Relaxed structures from a DFT study of randomly placed Cl atoms on N sites in HfN (Fm-3m); 12.0 per 100 lattice sites, or 24% of the N sites

They can include metastable forms, forms that only their symmetry keeps from distorting, and reference structures, such as a clean host or a free molecule. Many lattices were held, and may come from another functional. Learned potentials proposed many of the starting structures, and made any amorphous part.

A periodic cell (25 Cl, 104 Hf and 79 N atoms), relaxed in PBEsol with the lattice free:
208
Lattice="7.1135 -9.2685 7.0549 -11.6415 -6.9352 -0.1925 4.5333 -7.0511 -11.6819" pbc="T T T"
N -4.862 -16.34 -9.611
N -4.752 -11.731 -9.555
Cl -0.136 -11.652 -9.59
Hf -2.684 -11.451 -9.608
Cl -2.265 -14.006 -9.482
Hf -6.819 -11.956 -9.452
N -2.305 -9.3 -9.509
N 2.298 -9.485 -9.372
N 4.552 -7.179 -9.375
Hf 2.491 -11.753 -9.285
Hf 4.622 -9.401 -9.336
Hf -4.887 -14.066 -9.203
Hf 0.034 -9.137 -9.165
Hf 2.324 -7.278 -9.034
Hf 0.465 -14.005 -8.907
Cl -2.242 -16.157 -7.425
Hf -2.419 -18.719 -7.348
N -7.018 -11.681 -7.293
Hf -2.382 -9.378 -7.306
Hf -4.858 -16.322 -7.222
Hf -4.684 -11.621 -7.159
N -2.321 -11.58 -7.181
Hf 2.33 -9.431 -7.15
N 4.671 -14.009 -7.05
N 6.924 -11.713 -7.125
N -0.037 -9.372 -7.121
N -4.548 -9.347 -7.068
Hf -0.055 -7.054 -7.066
Hf 4.618 -7.093 -7.133
Hf 0.337 -16.31 -7.05
N 2.484 -16.319 -7.014
N -4.682 -13.953 -7.039
Hf 6.914 -13.979 -7.049
Hf 0.074 -11.666 -6.959
N 2.396 -11.711 -7.002
Hf 4.632 -11.7 -7.021
N 4.589 -9.419 -6.983
N -0.005 -13.986 -6.896
Hf 2.44 -14.004 -6.949
Hf -2.381 -13.684 -6.869
N 2.329 -7.132 -6.812
Hf 2.293 -4.916 -6.848
Hf -0.063 -18.768 -5.216
N -2.365 -18.538 -5.208
Hf -7.029 -11.393 -5.177
Hf 0.043 -9.43 -5.062
Hf 0.077 -4.887 -5.072
Hf -2.659 -16.284 -4.953
Hf 9.248 -13.822 -4.992
Hf -0.059 -23.128 -4.873
Hf 2.266 -20.694 -4.875
Hf 4.496 -18.648 -4.855
N -4.743 -16.198 -4.882
Hf 6.713 -16.072 -4.851
Hf -0.089 -13.729 -4.873
Hf 6.911 -11.69 -4.935
N -0.045 -20.896 -4.843
N 2.259 -18.548 -4.783
N 4.611 -16.311 -4.752
Hf -4.493 -13.868 -4.82
N 6.915 -13.911 -4.773
Hf -2.363 -11.777 -4.786
N 4.595 -11.776 -4.805
N -4.71 -11.594 -4.805
Hf -4.906 -9.326 -4.788
N -4.744 -7.082 -4.785
Hf 2.518 -16.33 -4.72
N 2.257 -14.053 -4.677
N -2.312 -14.011 -4.675
Hf 4.64 -13.987 -4.741
Hf 2.275 -11.849 -4.743
N -0.049 -11.603 -4.739
Hf 4.868 -9.619 -4.726
Hf -9.189 -9.306 -4.697
N -7.033 -9.23 -4.739
N -0.131 -7.118 -4.733
Hf -2.345 -6.836 -4.725
Cl 7.079 -18.551 -4.584
Cl -2.371 -9.279 -4.607
Cl 4.564 -7.008 -4.569
Hf 1.989 -6.77 -4.567
N 2.35 -4.617 -4.604
Cl 9.142 -16.391 -4.46
Cl -0.051 -16.311 -4.502
Cl 2.409 -9.235 -4.535
Hf -2.634 -18.504 -3.108
Cl -0.102 -18.723 -2.664
Cl -7.033 -11.68 -2.652
Hf 4.32 -11.687 -2.655
N -4.763 -9.324 -2.575
Hf -4.718 -6.979 -2.591
N -7.114 -6.886 -2.619
Cl -0.318 -4.38 -2.596
N -4.766 -13.871 -2.481
Hf -4.473 -11.585 -2.454
N 2.177 -11.622 -2.49
N -9.336 -9.224 -2.5
Cl -0.013 -9.246 -2.497
Hf -7.041 -9.049 -2.455
Hf 2.521 -18.612 -2.405
N 2.592 -16.326 -2.36
Hf 4.715 -16.348 -2.419
Cl -2.063 -16.189 -2.403
Hf -4.779 -16.108 -2.406
Hf 6.815 -14.222 -2.428
Cl -0.08 -14.135 -2.424
N 4.649 -14.003 -2.44
Cl 9.389 -14.021 -2.393
Hf -2.556 -13.676 -2.429
Hf -0.042 -11.708 -2.353
N -2.314 -11.443 -2.445
N 7.078 -16.319 -2.349
Hf 2.488 -14.004 -2.348
N 4.676 -9.454 -2.319
N -2.407 -6.993 -2.341
N 2.331 -7.048 -2.286
Hf -0.039 -6.803 -2.268
Hf 2.11 -4.747 -2.289
Cl 6.71 -11.705 -2.211
Hf -2.727 -4.782 -2.205
Hf 0.534 -16.433 -1.959
Hf 2.547 -9.306 -1.964
Hf -2.603 -9.193 -2.046
Hf 4.64 -7.249 -2.011
Hf 0.038 -1.933 -2.039
Cl -2.036 -18.594 -0.649
Hf -6.845 -6.886 -0.474
Hf -4.919 -4.671 -0.493
Hf -4.801 -9.481 -0.353
Hf 2.03 -11.713 -0.3
Hf -9.385 -9.582 -0.276
N -7.108 -9.271 -0.323
Hf 4.691 -14.256 -0.218
N 7.05 -13.999 -0.198
Hf -4.608 -13.886 -0.157
N -7.143 -4.614 -0.241
N 4.78 -16.415 -0.074
N -4.61 -16.1 -0.082
N 2.391 -13.975 -0.063
N -2.313 -13.866 -0.097
N -4.656 -11.655 -0.138
Hf -2.314 -11.583 -0.07
Cl -9.258 -6.966 -0.056
Hf 2.518 -16.32 0.012
Hf -6.962 -11.628 -0.045
N -0.111 -11.612 -0.037
N 0.14 -7.045 0.049
Hf 2.328 -6.98 0.001
Hf -2.012 -6.949 -0.01
N 2.378 -4.783 0.002
Hf -2.045 -2.66 0.029
Hf 0.365 -18.558 0.058
N 0.078 -16.251 0.092
Hf -2.308 -16.062 0.143
Hf 0.024 -13.915 0.081
Cl 4.71 -11.662 0.092
N -2.337 -9.261 0.083
Hf 4.729 -9.102 0.099
N 4.697 -6.922 0.13
N -2.312 -4.765 0.055
Hf 0.079 -4.741 0.094
N 0.073 -2.366 0.122
Hf 7.293 -11.403 0.155
N 2.414 -9.359 0.185
Hf 0.094 -9.334 0.178
Cl -4.518 -7.024 0.339
Hf -7.293 -9.489 1.79
N -6.945 -11.631 2.106
Hf 0.032 -16.255 2.229
Hf -4.614 -16.041 2.207
Hf 2.191 -14.196 2.182
N -4.602 -13.871 2.169
Hf -2.272 -13.85 2.226
Hf -4.563 -11.718 2.171
Cl 2.444 -11.655 2.162
N -2.311 -11.582 2.225
Cl -4.802 -9.23 2.162
N -2.265 -16.157 2.265
N -0.003 -13.913 2.268
Cl 4.698 -13.603 2.274
Hf -0.133 -11.58 2.277
Hf -2.089 -9.27 2.29
N 2.415 -6.931 2.331
Hf 4.703 -6.919 2.33
Hf 2.36 -4.682 2.32
N 0.137 -9.281 2.358
Hf 2.435 -9.098 2.39
N 4.734 -9.073 2.391
N -2.005 -6.99 2.36
Hf 0.113 -6.988 2.355
N 0.137 -4.709 2.352
Cl 7.072 -11.702 2.517
Hf 4.745 -11.166 2.921
N -4.605 -11.545 4.338
Hf -2.304 -16.152 4.359
N 2.239 -13.857 4.368
N -4.588 -16 4.503
Hf -4.524 -13.856 4.475
N -2.266 -13.876 4.524
Hf 0.016 -13.867 4.525
Hf -2.256 -11.554 4.521
N 0.031 -11.583 4.542
N 4.723 -6.864 4.529
Hf 0.098 -9.295 4.596
N 2.372 -9.159 4.649
Hf 2.381 -11.496 4.659
Hf 4.735 -9.104 4.682
N 4.791 -11.527 4.994

A periodic cell (25 Cl, 104 Hf and 79 N atoms), relaxed in PBEsol with the lattice free:
208
Lattice="-0.0364 -9.3769 9.3781 -4.658 9.2733 9.2929 -13.9922 -2.3527 -2.298" pbc="T T T"
Hf -11.731 -2.362 0.018
Hf -9.451 -0.289 0.022
N -11.755 -0.114 0.037
Hf -4.777 -0.09 0.042
Hf -13.964 -4.691 0.079
N -9.352 -2.457 0.103
N -13.987 -2.408 0.079
N -2.346 -0.07 0.137
Hf -14.03 -0.143 0.298
Hf -7.348 0.315 1.994
N -13.985 -4.681 2.346
Hf -11.699 -4.58 2.322
N -9.302 -4.614 2.338
N -11.733 -2.371 2.318
Hf -9.568 -2.391 2.33
Hf -11.668 -0.085 2.334
Hf -2.17 -0.053 2.336
N -9.463 -0.041 2.286
N -2.355 2.071 2.341
N -11.673 2.21 2.339
Hf -4.356 -2.561 2.404
Hf -13.971 -2.407 2.38
N -2.216 -2.354 2.411
Cl -6.95 -2.298 2.352
N -13.985 -0.138 2.432
Hf -13.862 2.151 2.378
Cl -4.874 -0.107 2.513
Hf -9.438 2.32 2.547
Hf -6.87 2.247 4.308
Cl -6.983 -0.133 4.498
N -4.624 2.177 4.546
N -9.368 -6.866 4.591
Hf -13.893 -4.715 4.597
N -11.688 -4.67 4.557
Hf -9.539 -4.642 4.597
N -2.259 -4.546 4.615
N -13.91 -2.369 4.557
N -9.24 -2.369 4.612
Hf -11.607 -2.345 4.621
N -11.708 -0.077 4.616
Hf -9.529 -0.094 4.609
Hf -13.972 -0.043 4.632
Hf -16.394 2.206 4.559
Hf -11.703 2.196 4.641
N -9.37 2.254 4.621
N -11.829 4.441 4.64
Hf -4.478 -4.581 4.721
Hf -0.066 -4.595 4.671
N -4.512 -2.33 4.656
Hf -2.256 -2.326 4.727
N -16.202 -0.078 4.73
N -2.228 -0.055 4.688
Hf -2.326 2.139 4.663
N -14.013 2.2 4.692
Hf -14.087 4.338 4.691
Hf -4.788 4.55 4.749
N -14.031 -7.004 4.758
N -16.362 4.657 4.801
Cl -7.03 -4.847 4.87
Cl -7.213 4.492 4.947
Hf -11.81 -6.983 4.998
Hf -6.783 -2.462 5.017
Hf -4.391 -0.085 4.982
Hf -13.816 -2.352 6.686
Hf -9.585 2.303 6.688
Hf -9.377 -6.858 6.799
Hf -2.263 -4.674 6.808
Hf -11.597 -4.613 6.751
N -9.236 -0.004 6.837
Hf -4.387 2.309 6.754
Hf -11.715 4.606 6.756
N -11.571 -2.351 6.924
Hf -9.288 -2.394 6.893
Hf -4.536 -2.404 6.874
N -2.2 -2.33 6.936
N -13.83 -0.056 6.881
Hf -11.634 -0.085 6.907
N -7.06 -7.031 7.027
Hf -4.651 -6.735 6.986
N -9.282 -4.636 6.98
N -13.779 -4.53 6.954
Hf -2.254 -0.004 7.002
Cl -16.341 2.291 7.002
Hf -13.792 2.276 7.021
N -11.685 2.266 6.96
Cl -6.992 2.301 7.032
N -9.355 4.525 7.03
N -14.017 4.568 7.014
Hf -16.317 4.847 7.002
Hf -9.374 6.698 6.988
Hf -4.674 6.967 7.009
Hf -11.574 -9.423 7.122
Cl -14.16 -9.258 7.09
N -9.466 -9.324 7.146
Hf -7.35 -9.33 7.104
N -2.404 -7.017 7.1
Hf -13.8 -6.676 7.079
N -4.596 -4.607 7.12
N -16.15 -2.368 7.072
Hf -15.983 -0.294 7.05
N -4.566 -0.014 7.127
N -4.699 4.651 7.085
N -11.65 -6.952 7.232
N -6.885 -2.461 7.209
Hf -6.85 -0.326 7.198
Hf -14.009 6.822 7.216
Hf -6.983 -4.651 7.308
Hf -6.932 4.944 7.304
Hf -1.909 -2.066 9.045
Hf -9.279 -0.285 8.99
Hf -11.646 7.2 9.026
N -11.621 -0.056 9.127
Hf -13.996 0.17 9.089
N -7.189 -9.233 9.227
Cl -13.958 -2.535 9.239
Cl -4.392 2.558 9.249
N -14.184 -7.299 9.346
N -4.791 -7.159 9.296
Cl -9.493 -7.059 9.338
Hf -6.865 -7.034 9.259
Cl -11.655 -4.727 9.29
Hf -9.144 -4.51 9.336
Cl -2.353 -4.547 9.268
N -9.272 -2.405 9.313
Hf -11.39 -2.167 9.254
N -6.908 -0.14 9.342
Hf -4.576 0.1 9.336
Hf -11.869 2.053 9.275
Cl -9.293 2.276 9.303
N -14.073 2.35 9.334
N -16.404 4.587 9.305
Hf -14.272 4.584 9.324
Cl -11.634 4.643 9.308
Hf -12.047 -7.34 9.437
Hf -2.706 -7.292 9.416
Hf -7.161 -2.391 9.439
Hf -16.521 -2.159 9.408
N -16.316 -0.013 9.427
Hf -16.415 2.223 9.447
Hf -9.08 4.865 9.386
Hf -4.905 4.949 9.402
N -9.37 6.981 9.375
Hf -7.049 7.007 9.366
N -4.669 7.034 9.365
Hf -4.66 9.123 9.386
Hf -4.874 -4.949 9.45
N -7.006 -4.705 9.479
Cl -4.514 -2.404 9.497
N -6.979 4.577 9.457
Hf -6.775 2.154 9.647
Hf -14.077 -5.072 9.676
Hf -11.557 -0.104 11.34
N -7.167 -6.946 11.494
Hf -6.663 -0.131 11.477
Cl -9.14 0.11 11.48
Hf -2.353 -5.222 11.584
N -9.428 -4.796 11.644
Hf -7.084 -4.752 11.64
N -11.675 -2.566 11.564
Cl -2.495 -2.492 11.58
N -11.502 2.165 11.576
Hf -13.676 2.512 11.618
Hf -4.766 -6.936 11.685
N -4.712 -4.729 11.724
Hf -13.891 -2.835 11.66
Hf -9.425 -2.596 11.745
N -7.136 -2.375 11.724
Hf -16.657 -0.3 11.73
Cl -14.102 -0.185 11.683
N -4.591 -0.224 11.74
N -9.213 4.597 11.682
Hf -6.911 4.591 11.687
N -4.681 4.611 11.66
N -16.313 -2.402 11.76
N -7.014 2.247 11.842
Hf -4.702 2.295 11.834
Hf -11.533 4.365 11.764
N -14.102 -5.018 11.867
Hf -11.761 -4.862 11.898
Cl -16.129 2.123 11.858
Hf -16.373 -4.512 12.042
Hf -9.302 2.502 12.022
Hf -4.993 -2.565 12.123
Cl -12.113 -0.387 13.726
Cl -2.433 -4.559 13.846
Hf -9.698 -0.201 13.847
Hf -9.629 -4.785 13.987
Hf -11.527 -2.728 14.02
Cl -7.207 0.004 14.047
Hf -11.65 2.025 14.03
N -4.84 2.238 13.984
N -9.367 -2.486 14.056
Hf -7.098 -2.504 14.084
Hf -16.667 -2.339 14.12
Cl -14.135 -2.336 14.072
Hf -4.566 -0.134 14.056
N -16.556 -0.042 14.099
N -9.324 2.282 14.114
Hf -7.023 2.544 14.063
N -4.7 -2.429 14.218
Hf -14.395 0.286 14.253
Hf -4.78 2.334 16.118
N -11.74 -2.438 16.236
Cl -9.346 -0.061 16.254
N -16.378 -2.373 16.372
N -7.065 -2.27 16.432
N -4.761 -0.012 16.439
Hf -6.816 -0.09 16.661
